Relaxed structures: Ti6Sn2O

Films of Ti6Sn2O with (0001) faces were cut to different thicknesses. Each has the bulk's composition, and bare surfaces. Indices refer to the conventional cell of the ordered crystal (P-3m1). The in-plane lattice was held at the bulk's, and all atoms relaxed.

The (0001) surface of Ti6Sn2O (P-3m1), 4.7 Å film, relaxed in r2SCAN:
9
Lattice="5.9138 0 0 -2.9569 5.1215 0 0 0 15.4681" pbc="T T F"
Sn 2.957 1.707 6.26
Ti 0 1.75 6.649
Ti -1.441 4.246 6.649
Ti 1.441 4.246 6.649
O 0 0 7.734
Ti 1.516 0.875 8.819
Ti 4.398 0.875 8.819
Ti 2.957 3.371 8.819
Sn 0 3.414 9.208

The (0001) surface of Ti6Sn2O (P-3m1), 4.7 Å film, relaxed in PBEsol:
9
Lattice="5.8705 0 0 -2.9352 5.084 0 0 0 15.4681" pbc="T T F"
Sn 2.935 1.695 6.275
Ti 0 1.736 6.658
Ti -1.432 4.216 6.658
Ti 1.432 4.216 6.658
O 0 0 7.734
Ti 1.504 0.868 8.81
Ti 4.367 0.868 8.81
Ti 2.935 3.348 8.81
Sn 0 3.389 9.193

The (0001) surface of Ti6Sn2O (P-3m1), 9.4 Å film, relaxed in r2SCAN:
18
Lattice="5.9138 0 0 -2.9569 5.1215 0 0 0 20.187" pbc="T T F"
Sn 2.957 1.707 6.239
Ti 0 1.703 6.554
Ti -1.482 4.27 6.554
Ti 1.482 4.27 6.554
O 0 0 7.746
Ti 1.468 0.848 8.943
Ti 4.446 0.848 8.943
Sn 0 3.414 8.894
Ti 2.957 3.426 8.943
Ti 0 1.695 11.244
Ti -1.489 4.274 11.244
Ti 1.489 4.274 11.244
Sn 2.957 1.707 11.293
O 0 0 12.441
Ti 1.475 0.851 13.633
Ti 4.439 0.851 13.633
Ti 2.957 3.419 13.633
Sn 0 3.414 13.948

The (0001) surface of Ti6Sn2O (P-3m1), 9.4 Å film, relaxed in PBEsol:
18
Lattice="5.8705 0 0 -2.9352 5.084 0 0 0 20.187" pbc="T T F"
Sn 2.935 1.695 6.275
Ti 0 1.698 6.602
Ti -1.465 4.235 6.602
Ti 1.465 4.235 6.602
O 0 0 7.76
Ti 1.455 0.84 8.944
Ti 4.416 0.84 8.944
Sn 0 3.389 8.916
Ti 2.935 3.404 8.944
Ti 0 1.68 11.243
Ti -1.481 4.244 11.243
Ti 1.481 4.244 11.243
Sn 2.935 1.695 11.271
O 0 0 12.427
Ti 1.471 0.849 13.585
Ti 4.4 0.849 13.585
Ti 2.935 3.386 13.585
Sn 0 3.389 13.912

The (0001) surface of Ti6Sn2O (P-3m1), 14.2 Å film, relaxed in r2SCAN:
27
Lattice="5.9138 0 0 -2.9569 5.1215 0 0 0 24.9059" pbc="T T F"
Sn 2.957 1.707 6.219
Ti 0 1.702 6.542
Ti -1.483 4.27 6.542
Ti 1.483 4.27 6.542
O 0 0 7.726
Ti 1.467 0.847 8.915
Ti 4.446 0.847 8.915
Sn 0 3.414 8.868
Ti 2.957 3.427 8.915
Ti 0 1.682 11.193
Ti -1.5 4.28 11.193
Ti 1.5 4.28 11.193
Sn 2.957 1.707 11.286
O 0 0 12.453
Sn 0 3.414 13.619
Ti 1.457 0.841 13.713
Ti 4.457 0.841 13.713
Ti 2.957 3.439 13.713
Ti 0 1.694 15.991
Sn 2.957 1.707 16.038
Ti -1.49 4.274 15.991
Ti 1.49 4.274 15.991
O 0 0 17.18
Ti 1.474 0.851 18.364
Ti 4.439 0.851 18.364
Ti 2.957 3.419 18.364
Sn 0 3.414 18.687

The (0001) surface of Ti6Sn2O (P-3m1), 14.2 Å film, relaxed in PBEsol:
27
Lattice="5.8705 0 0 -2.9352 5.084 0 0 0 24.9059" pbc="T T F"
Sn 2.935 1.695 6.28
Ti 0 1.693 6.607
Ti -1.469 4.238 6.607
Ti 1.469 4.238 6.607
O 0 0 7.768
Ti 1.455 0.84 8.946
Ti 4.415 0.84 8.946
Sn 0 3.389 8.907
Ti 2.935 3.403 8.946
Ti 0 1.668 11.215
Ti -1.491 4.25 11.215
Ti 1.491 4.25 11.215
Sn 2.935 1.695 11.298
O 0 0 12.453
Sn 0 3.389 13.608
Ti 1.445 0.834 13.691
Ti 4.426 0.834 13.691
Ti 2.935 3.416 13.691
Ti 0 1.68 15.96
Sn 2.935 1.695 15.999
Ti -1.48 4.244 15.96
Ti 1.48 4.244 15.96
O 0 0 17.138
Ti 1.466 0.846 18.299
Ti 4.404 0.846 18.299
Ti 2.935 3.391 18.299
Sn 0 3.389 18.626

The (0001) surface of Ti6Sn2O (P-3m1), 18.9 Å film, relaxed in r2SCAN:
36
Lattice="5.9138 0 0 -2.9569 5.1215 0 0 0 29.6247" pbc="T T F"
Sn 2.957 1.707 6.196
Ti 0 1.704 6.52
Ti -1.481 4.27 6.52
Ti 1.481 4.27 6.52
O 0 0 7.705
Sn 0 3.414 8.848
Ti 1.469 0.848 8.893
Ti 4.445 0.848 8.893
Ti 2.957 3.425 8.893
Ti 0 1.678 11.175
Ti -1.504 4.283 11.175
Ti 1.504 4.283 11.175
Sn 2.957 1.707 11.269
O 0 0 12.439
Sn 0 3.414 13.581
Ti 1.458 0.842 13.69
Ti 4.456 0.842 13.69
Ti 2.957 3.438 13.69
Ti 0 1.683 15.935
Ti -1.499 4.28 15.935
Ti 1.499 4.28 15.935
Sn 2.957 1.707 16.044
O 0 0 17.186
Ti 1.453 0.839 18.45
Ti 4.461 0.839 18.45
Sn 0 3.414 18.356
Ti 2.957 3.444 18.45
Ti 0 1.696 20.732
Ti -1.488 4.273 20.732
Ti 1.488 4.273 20.732
Sn 2.957 1.707 20.777
O 0 0 21.919
Ti 1.476 0.852 23.105
Ti 4.438 0.852 23.105
Ti 2.957 3.418 23.105
Sn 0 3.414 23.429

The (0001) surface of Ti6Sn2O (P-3m1), 18.9 Å film, relaxed in PBEsol:
36
Lattice="5.8705 0 0 -2.9352 5.084 0 0 0 29.6247" pbc="T T F"
Sn 2.935 1.695 6.28
Ti 0 1.694 6.609
Ti -1.468 4.237 6.609
Ti 1.468 4.237 6.609
O 0 0 7.77
Ti 1.457 0.841 8.947
Ti 4.413 0.841 8.947
Sn 0 3.389 8.91
Ti 2.935 3.401 8.947
Ti 0 1.663 11.219
Ti -1.495 4.253 11.219
Ti 1.495 4.253 11.219
Sn 2.935 1.695 11.303
O 0 0 12.464
Sn 0 3.389 13.593
Ti 1.447 0.835 13.693
Ti 4.424 0.835 13.693
Ti 2.935 3.413 13.693
Ti 0 1.671 15.931
Ti -1.488 4.249 15.931
Ti 1.488 4.249 15.931
Sn 2.935 1.695 16.032
O 0 0 17.16
Sn 0 3.389 18.322
Ti 1.44 0.831 18.406
Ti 4.431 0.831 18.406
Ti 2.935 3.421 18.406
Ti 0 1.682 20.678
Sn 2.935 1.695 20.715
Ti -1.478 4.243 20.678
Ti 1.478 4.243 20.678
O 0 0 21.855
Ti 1.467 0.847 23.016
Ti 4.403 0.847 23.016
Ti 2.935 3.39 23.016
Sn 0 3.389 23.344
